Relaxed structures: Fd-3m Pd13Te3(100) on Fmmm Rb2P3(011)

1 cell of Pd13Te3(100) on 1 of Rb2P3(011), with [01-1] along [01-1]; the film is strained by −0.6% and −3.2% in the plane and +3.7% along its normal. The learned potential PET-MAD placed the film on the substrate, for up to three pairs of terminations. DFT then relaxed up to 6 Å on each side of the interface, with the rest of the substrate held and the rest of the film rigid, and the same atoms of each slab alone.

The interface (36 P, 52 Pd, 24 Rb and 12 Te atoms), relaxed in r2SCAN+rVV10:
124
Lattice="8.721 0 0 0 8.9601 0 0 0 50.4" pbc="T T F"
Rb 4.989 4.486 7.243
P 2.519 0 8.002
P 3.44 1.822 8.572
P 3.427 7.132 8.583
Rb 0.039 2.087 9.277
Rb 0.034 6.871 9.272
P 5.375 1.837 9.489
P 5.361 7.108 9.51
P 6.16 8.954 10.303
Rb 3.33 4.479 10.902
Rb 3.031 0.004 11.45
P 0.03 4.483 11.873
P 0.896 2.627 12.561
P 0.906 6.339 12.55
Rb 6.181 2.24 13.12
Rb 6.181 6.72 13.12
P 2.717 2.626 13.71
P 2.717 6.334 13.71
P 3.626 4.48 14.309
Rb 0.669 0 14.87
Rb 0.337 4.48 15.375
P 6.101 0 15.937
P 7.01 1.854 16.535
P 7.01 7.106 16.535
Rb 3.546 2.24 17.125
Rb 3.546 6.72 17.125
P 0.082 1.854 17.715
P 0.082 7.106 17.715
P 0.991 0 18.313
Rb 6.755 4.48 18.875
Rb 6.422 0 19.38
P 3.465 4.48 19.942
P 4.374 2.626 20.54
P 4.374 6.334 20.54
Rb 0.91 2.24 21.13
Rb 0.91 6.72 21.13
P 6.167 2.626 21.72
P 6.167 6.334 21.72
P 7.076 4.48 22.318
Rb 4.119 0 22.88
Rb 3.787 4.48 23.385
P 0.83 0 23.946
P 1.739 1.854 24.545
P 1.739 7.106 24.545
Rb 6.996 2.24 25.135
Rb 6.996 6.72 25.135
P 3.563 1.859 25.68
P 3.563 7.1 25.681
P 4.449 0 26.319
Rb 1.585 4.48 26.73
Rb 1.282 0.001 27.584
P 7.003 4.473 27.98
P 8.145 2.653 28.333
P 8.136 6.304 28.306
Rb 4.103 2.503 29.035
Rb 4.093 6.469 29.044
Rb 6.359 0.004 29.13
P 8.621 2.294 30.432
P 8.63 6.661 30.394
Te 5.899 4.486 31.193
Pd 0.076 0 31.282
Pd 1.92 2.207 31.53
Pd 0.098 4.469 31.521
P 2.706 4.483 31.503
Pd 1.904 6.743 31.536
Pd 6.755 2.04 31.781
Pd 6.797 6.895 31.778
Pd 4.213 0.232 32.064
Pd 4.262 2.979 32.825
Pd 4.272 6.066 32.839
Te 2 8.913 33.345
Te 6.43 8.935 33.374
Pd 0.022 2.457 33.61
Pd 6.614 4.49 33.634
Pd 0.031 6.507 33.635
Pd 2.066 4.486 33.659
Pd 8.602 0.011 34.889
Pd 2.411 2.06 34.916
Pd 6.256 2.102 34.955
Pd 6.27 6.847 34.991
Pd 2.413 6.867 34.953
Pd 4.322 8.95 35.11
Pd 4.339 4.489 35.211
Te 8.66 4.47 35.224
Pd 8.69 2.211 36.619
Pd 2.027 4.469 36.599
Pd 6.607 4.476 36.629
Pd 8.686 6.749 36.623
Te 4.316 2.246 36.709
Te 4.319 6.721 36.724
Pd 6.668 0.011 36.816
Pd 1.959 8.945 36.819
Pd 4.314 0.001 38.207
Pd 4.314 4.481 38.34
Te 8.672 0 38.362
Pd 2.248 2.353 38.354
Pd 6.383 2.358 38.351
Pd 8.674 4.48 38.432
Pd 2.245 6.601 38.351
Pd 6.379 6.606 38.352
Pd 8.676 2.08 39.837
Pd 8.672 6.881 39.836
Pd 6.479 0.002 39.977
Te 2.063 4.476 39.988
Te 6.561 4.487 39.99
Pd 2.15 8.959 39.976
Pd 4.314 1.973 40.131
Pd 4.316 6.981 40.131
Pd 4.311 4.477 41.313
Pd 1.983 2.367 41.628
Pd 6.643 2.374 41.618
Pd 1.984 6.585 41.622
Pd 6.647 6.598 41.636
Pd 8.675 0.001 41.653
Te 4.309 8.954 41.796
Pd 8.672 4.484 41.918
Pd 6.442 0.017 43.139
Pd 4.316 2.281 43.073
Pd 4.311 6.667 43.074
Pd 2.182 8.957 43.144
Te 8.668 2.097 43.295
Pd 2.582 4.476 43.317
Pd 6.046 4.477 43.312
Te 8.684 6.875 43.299

The strained slab of Fd-3m Pd13Te3(100) alone (52 Pd and 12 Te atoms), relaxed in r2SCAN+rVV10:
64
Lattice="8.721 0 0 0 8.9601 0 0 0 25.6" pbc="T T F"
Te 5.83 4.479 6.764
Pd 6.901 2.116 7.357
Pd 8.571 4.511 7.361
Pd 6.84 6.879 7.393
Pd 2.124 2.04 7.488
Pd 2.08 6.883 7.474
Pd 0.09 8.948 7.526
Pd 4.362 8.712 7.576
Pd 4.464 2.918 8.471
Pd 4.427 5.987 8.456
Te 6.558 0.047 8.866
Pd 2.159 4.471 8.853
Te 2.244 8.958 9.004
Pd 0.096 2.424 9.191
Pd 0.077 6.565 9.207
Pd 6.675 4.496 9.255
Pd 0.048 0.016 10.506
Pd 6.408 2.113 10.54
Pd 2.523 2.215 10.493
Pd 2.523 6.744 10.489
Pd 6.392 6.892 10.523
Pd 4.424 0.017 10.691
Te 0.181 4.489 10.667
Pd 4.374 4.473 10.748
Pd 6.783 4.5 12.118
Pd 0.088 2.25 12.19
Pd 2.132 4.485 12.206
Pd 0.079 6.733 12.188
Te 4.446 2.242 12.279
Te 4.447 6.727 12.272
Pd 6.801 0.02 12.367
Pd 2.092 8.954 12.37
Pd 4.447 0.01 13.759
Te 0.084 0.009 13.914
Pd 2.381 2.361 13.905
Pd 6.516 2.366 13.903
Pd 4.447 4.49 13.891
Pd 2.378 6.609 13.903
Pd 6.512 6.615 13.904
Pd 0.086 4.488 13.984
Pd 0.088 2.088 15.389
Pd 0.084 6.89 15.388
Pd 2.283 0.007 15.527
Pd 6.612 0.011 15.529
Te 2.196 4.484 15.54
Te 6.694 4.495 15.541
Pd 4.447 1.982 15.683
Pd 4.449 6.99 15.682
Pd 4.444 4.486 16.865
Pd 0.087 0.01 17.205
Pd 2.116 2.376 17.179
Pd 6.776 2.383 17.17
Pd 2.117 6.594 17.173
Pd 6.78 6.607 17.187
Te 4.442 0.002 17.348
Pd 0.084 4.492 17.47
Pd 4.449 2.29 18.625
Pd 4.444 6.676 18.625
Pd 2.315 0.006 18.696
Pd 6.575 0.026 18.691
Te 0.08 2.105 18.846
Pd 2.715 4.485 18.869
Pd 6.179 4.486 18.864
Te 0.096 6.883 18.851

The interface (36 P, 52 Pd, 24 Rb and 12 Te atoms), relaxed in r2SCAN+rVV10:
124
Lattice="8.721 0 0 0 8.9601 0 0 0 50.4" pbc="T T F"
Rb 4.989 4.486 6.801
P 2.519 0 7.56
P 3.44 1.822 8.131
P 3.427 7.132 8.141
Rb 0.039 2.087 8.836
Rb 0.034 6.871 8.831
P 5.375 1.837 9.048
P 5.361 7.108 9.069
P 6.16 8.954 9.862
Rb 3.33 4.479 10.46
Rb 3.031 0.004 11.008
P 0.03 4.483 11.432
P 0.896 2.627 12.12
P 0.906 6.339 12.109
Rb 6.181 2.24 12.679
Rb 6.181 6.72 12.679
P 2.717 2.626 13.269
P 2.717 6.334 13.269
P 3.626 4.48 13.867
Rb 0.669 0 14.429
Rb 0.337 4.48 14.934
P 6.101 0 15.495
P 7.01 1.854 16.094
P 7.01 7.106 16.094
Rb 3.546 2.24 16.684
Rb 3.546 6.72 16.684
P 0.082 1.854 17.274
P 0.082 7.106 17.274
P 0.991 0 17.872
Rb 6.755 4.48 18.433
Rb 6.422 0 18.939
P 3.465 4.48 19.5
P 4.374 2.626 20.098
P 4.374 6.334 20.098
Rb 0.91 2.24 20.688
Rb 0.91 6.72 20.688
P 6.167 2.626 21.278
P 6.167 6.334 21.278
P 7.076 4.48 21.877
Rb 4.119 0 22.438
Rb 3.787 4.48 22.943
P 0.83 0 23.505
P 1.739 1.854 24.103
P 1.739 7.106 24.103
Rb 6.996 2.24 24.693
Rb 6.996 6.72 24.693
P 3.612 7.13 25.134
P 3.535 1.869 25.316
P 4.487 0.006 25.867
Rb 1.507 4.422 26.526
Rb 1.411 8.954 27.235
P 6.972 4.317 27.287
P 7.856 2.401 27.806
Rb 4.098 6.24 28.153
P 7.212 5.652 28.954
Rb 6.695 8.704 29.216
Rb 4.644 2.623 29.26
P 0.727 6.22 29.494
P 8.467 2.377 29.838
P 2.158 4.643 30.206
Pd 8.185 4.449 30.718
Te 3.431 8.445 30.831
Pd 1.194 1.09 30.935
Pd 5.865 5.984 30.877
Pd 1.003 7.375 31.477
Pd 7.332 1.847 31.721
Pd 3.306 5.834 31.776
Pd 1.591 3.648 32.156
Pd 5.431 3.746 32.287
Pd 5.618 8.454 32.334
Pd 3.567 1.665 32.388
Te 7.648 6.393 32.792
Pd 8.134 8.804 33.47
Pd 7.87 3.942 33.683
Pd 3.148 8.087 33.664
Pd 5.309 6.048 33.781
Te 5.705 1.673 33.886
Pd 1.292 5.915 33.888
Te 1.298 1.64 33.954
Pd 3.405 4 34.157
Pd 3.475 1.482 35.373
Pd 5.76 8.39 35.374
Pd 5.768 3.788 35.525
Te 3.387 6.272 35.511
Pd 7.766 1.628 35.633
Pd 1.095 3.742 35.603
Pd 7.725 6.156 35.569
Pd 1.124 8.392 35.553
Pd 1.409 6.095 37.059
Pd 5.422 6.068 37.057
Pd 3.415 3.841 37.177
Te 7.775 3.844 37.176
Pd 3.416 8.322 37.176
Te 7.776 8.324 37.176
Pd 1.409 1.614 37.294
Pd 5.421 1.588 37.297
Pd 7.775 1.6 38.618
Te 3.418 1.626 38.771
Pd 7.776 6.1 38.759
Pd 5.798 3.947 38.898
Pd 1.023 3.981 38.92
Pd 3.401 6.069 38.935
Pd 1.058 8.226 38.852
Pd 5.782 8.188 38.853
Pd 3.433 8.493 40.245
Pd 5.505 1.565 40.322
Pd 3.407 3.66 40.271
Pd 1.331 1.589 40.359
Te 5.581 6.087 40.473
Te 1.205 6.156 40.497
Pd 7.754 8.932 40.775
Pd 7.727 3.118 40.872
Pd 7.747 5.734 41.845
Pd 5.463 3.962 42.048
Pd 3.396 6.064 41.992
Pd 5.406 8.15 41.992
Pd 1.312 3.839 42.078
Pd 1.538 8.306 42.085
Pd 3.544 1.589 42.234
Te 0.138 1.486 42.753
Pd 6.302 1.545 42.903
Pd 7.815 8.049 43.353
Te 3.407 3.851 43.627
Pd 1.112 6.095 43.555

The strained slab of Fd-3m Pd13Te3(100) alone (52 Pd and 12 Te atoms), relaxed in r2SCAN+rVV10:
64
Lattice="8.721 0 0 0 8.9601 0 0 0 25.92" pbc="T T F"
Te 3.452 8.308 6.51
Pd 1.115 1.53 6.595
Pd 7.804 3.454 6.853
Pd 6.319 5.999 7.239
Te 0.142 5.856 7.383
Pd 3.547 6.062 7.908
Pd 1.64 3.8 7.967
Pd 1.325 8.198 7.993
Pd 3.399 1.539 8.107
Pd 5.36 3.685 8.133
Pd 5.477 8.38 8.119
Pd 7.771 1.138 8.283
Pd 7.757 7.561 9.287
Pd 7.79 4.38 9.394
Te 5.587 1.61 9.607
Te 1.22 1.68 9.606
Pd 1.35 6.019 9.776
Pd 5.507 6.014 9.806
Pd 3.415 3.994 9.936
Pd 3.38 8.137 9.851
Pd 3.416 1.576 11.188
Pd 5.798 8.414 11.211
Pd 1.007 8.453 11.181
Pd 7.763 1.59 11.324
Pd 1.051 3.719 11.299
Pd 5.797 3.7 11.273
Te 3.436 6.115 11.368
Pd 7.778 6.045 11.507
Pd 5.423 6.048 12.841
Pd 1.41 6.074 12.844
Pd 3.416 3.821 12.962
Te 7.776 3.824 12.96
Pd 3.417 8.302 12.961
Te 7.777 8.304 12.961
Pd 1.41 1.594 13.079
Pd 5.422 1.568 13.081
Pd 7.776 1.579 14.403
Pd 7.777 6.08 14.543
Te 3.419 1.606 14.555
Pd 1.059 8.205 14.637
Pd 5.783 8.167 14.638
Pd 5.799 3.927 14.682
Pd 1.024 3.961 14.705
Pd 3.402 6.048 14.72
Pd 3.434 8.473 16.029
Pd 5.506 1.544 16.106
Pd 1.332 1.569 16.144
Pd 3.408 3.639 16.055
Te 1.206 6.135 16.282
Te 5.582 6.067 16.258
Pd 7.755 8.912 16.559
Pd 7.728 3.097 16.657
Pd 7.748 5.713 17.63
Pd 5.464 3.941 17.833
Pd 3.397 6.044 17.776
Pd 5.407 8.13 17.777
Pd 1.313 3.819 17.862
Pd 1.539 8.285 17.87
Pd 3.545 1.569 18.019
Te 0.139 1.466 18.538
Pd 6.303 1.525 18.687
Pd 7.816 8.028 19.138
Pd 1.113 6.075 19.34
Te 3.408 3.831 19.412

The interface (36 P, 52 Pd, 24 Rb and 12 Te atoms), relaxed in r2SCAN+rVV10:
124
Lattice="8.721 0 0 0 8.9601 0 0 0 50.4" pbc="T T F"
Rb 4.989 4.486 6.782
P 2.519 0 7.541
P 3.44 1.822 8.111
P 3.427 7.132 8.122
Rb 0.039 2.087 8.817
Rb 0.034 6.871 8.812
P 5.375 1.837 9.029
P 5.361 7.108 9.05
P 6.16 8.954 9.842
Rb 3.33 4.479 10.441
Rb 3.031 0.004 10.989
P 0.03 4.483 11.413
P 0.896 2.627 12.101
P 0.906 6.339 12.09
Rb 6.181 2.24 12.66
Rb 6.181 6.72 12.66
P 2.717 2.626 13.25
P 2.717 6.334 13.25
P 3.626 4.48 13.848
Rb 0.669 0 14.41
Rb 0.337 4.48 14.914
P 6.101 0 15.476
P 7.01 1.854 16.074
P 7.01 7.106 16.074
Rb 3.546 2.24 16.664
Rb 3.546 6.72 16.664
P 0.082 1.854 17.254
P 0.082 7.106 17.254
P 0.991 0 17.853
Rb 6.755 4.48 18.414
Rb 6.422 0 18.919
P 3.465 4.48 19.481
P 4.374 2.626 20.079
P 4.374 6.334 20.079
Rb 0.91 2.24 20.669
Rb 0.91 6.72 20.669
P 6.167 2.626 21.259
P 6.167 6.334 21.259
P 7.076 4.48 21.857
Rb 4.119 0 22.419
Rb 3.787 4.48 22.924
P 0.83 0 23.486
P 1.739 1.854 24.084
P 1.739 7.106 24.084
Rb 6.996 2.24 24.674
Rb 6.996 6.72 24.674
P 3.589 7.122 25.172
P 3.558 1.869 25.261
P 4.481 0.007 25.854
Rb 1.478 4.426 26.221
Rb 1.391 0.14 27.171
P 6.808 4.487 27.273
P 7.818 2.652 27.845
Rb 3.881 6.375 28.367
P 7.187 5.92 28.82
P 0.677 6.086 29.045
Rb 6.903 0.046 29.277
Rb 4.846 3.016 29.5
P 8.675 2.681 29.848
P 1.623 4.135 29.785
Te 3.414 0.013 30.832
Pd 8.15 4.826 30.835
Pd 5.949 6.44 30.779
Pd 1.333 7.167 30.946
Pd 7.697 2.22 31.903
Pd 2.007 4.691 31.94
Pd 3.776 6.803 32.224
Pd 5.681 0.092 32.263
Pd 1.346 0.583 32.391
Pd 5.728 4.35 32.424
Pd 3.661 2.27 32.458
Te 7.898 7.165 32.476
Pd 8.157 4.805 33.706
Te 1.38 2.796 33.764
Pd 1.462 6.906 33.846
Pd 7.895 0.252 33.946
Te 5.858 2.295 33.923
Pd 5.822 6.773 34.013
Pd 3.626 4.801 34.107
Pd 3.543 8.879 34.078
Pd 3.558 2.383 35.421
Pd 1.311 0.341 35.608
Pd 8.058 2.475 35.638
Pd 5.979 4.492 35.558
Te 3.599 6.872 35.613
Pd 5.833 0.277 35.652
Pd 1.338 4.643 35.676
Pd 8.012 6.947 35.713
Pd 1.609 6.942 37.131
Pd 5.622 6.915 37.129
Pd 3.617 0.21 37.248
Te 7.976 0.212 37.248
Pd 3.616 4.689 37.249
Te 7.975 4.691 37.247
Pd 5.622 2.436 37.368
Pd 1.61 2.462 37.366
Pd 7.976 2.529 38.735
Pd 7.983 6.943 38.823
Pd 1.259 0.108 38.922
Pd 5.971 0.085 38.923
Te 3.611 2.388 38.919
Pd 1.36 4.819 38.868
Pd 5.871 4.801 38.867
Pd 3.621 6.813 39
Pd 3.617 0.22 40.295
Pd 1.435 2.476 40.524
Pd 5.79 2.462 40.516
Pd 3.613 4.414 40.46
Pd 7.973 4.718 40.58
Te 1.45 6.922 40.574
Te 5.794 6.902 40.58
Pd 7.975 0.738 40.77
Pd 7.983 7.207 41.957
Pd 1.593 0.046 42.105
Pd 5.641 0.037 42.101
Pd 3.62 6.809 42.106
Pd 3.618 2.089 42.162
Pd 5.747 4.837 42.194
Pd 1.474 4.861 42.189
Te 7.966 2.861 42.312
Pd 7.98 0.536 43.527
Pd 1.402 2.385 43.561
Pd 5.824 2.368 43.574
Te 3.605 4.222 43.653

The strained slab of Fd-3m Pd13Te3(100) alone (52 Pd and 12 Te atoms), relaxed in r2SCAN+rVV10:
64
Lattice="8.721 0 0 0 8.9601 0 0 0 25.92" pbc="T T F"
Te 3.604 8.692 6.533
Pd 5.798 6.838 6.631
Pd 1.411 6.856 6.644
Pd 7.971 5.025 6.703
Te 7.959 7.324 7.868
Pd 1.488 0.336 8.023
Pd 5.729 0.317 8.016
Pd 3.614 2.323 8.081
Pd 1.618 4.544 8.112
Pd 5.604 4.535 8.116
Pd 3.61 6.608 8.08
Pd 7.978 2.723 8.24
Pd 7.971 5.213 9.459
Pd 7.97 0.19 9.611
Te 1.456 2.433 9.593
Te 5.776 2.415 9.585
Pd 5.787 6.938 9.712
Pd 1.43 6.951 9.708
Pd 3.611 8.878 9.77
Pd 3.61 4.712 9.935
Pd 3.616 2.333 11.194
Pd 1.344 0.344 11.337
Pd 5.878 0.327 11.338
Pd 7.975 2.426 11.347
Pd 5.97 4.548 11.288
Pd 1.249 4.571 11.289
Te 3.608 6.862 11.318
Pd 7.972 7 11.477
Pd 5.618 6.913 12.848
Pd 1.605 6.939 12.851
Pd 3.612 0.207 12.968
Te 7.971 0.209 12.968
Pd 3.611 4.686 12.968
Te 7.97 4.689 12.967
Pd 5.617 2.433 13.088
Pd 1.605 2.459 13.085
Pd 7.971 2.526 14.454
Pd 7.978 6.94 14.543
Pd 1.255 0.105 14.642
Pd 5.966 0.082 14.643
Te 3.606 2.385 14.638
Pd 1.355 4.816 14.588
Pd 5.866 4.799 14.586
Pd 3.616 6.81 14.719
Pd 3.612 0.217 16.014
Pd 1.431 2.474 16.243
Pd 5.786 2.459 16.235
Pd 3.608 4.411 16.179
Pd 7.969 4.715 16.3
Te 1.445 6.919 16.293
Te 5.79 6.899 16.3
Pd 7.97 0.735 16.489
Pd 7.978 7.205 17.676
Pd 1.589 0.044 17.824
Pd 5.637 0.034 17.82
Pd 3.615 6.806 17.826
Pd 3.613 2.086 17.882
Pd 5.742 4.835 17.913
Pd 1.469 4.858 17.908
Te 7.962 2.858 18.031
Pd 7.975 0.533 19.247
Pd 1.398 2.382 19.28
Pd 5.819 2.365 19.294
Te 3.6 4.22 19.372
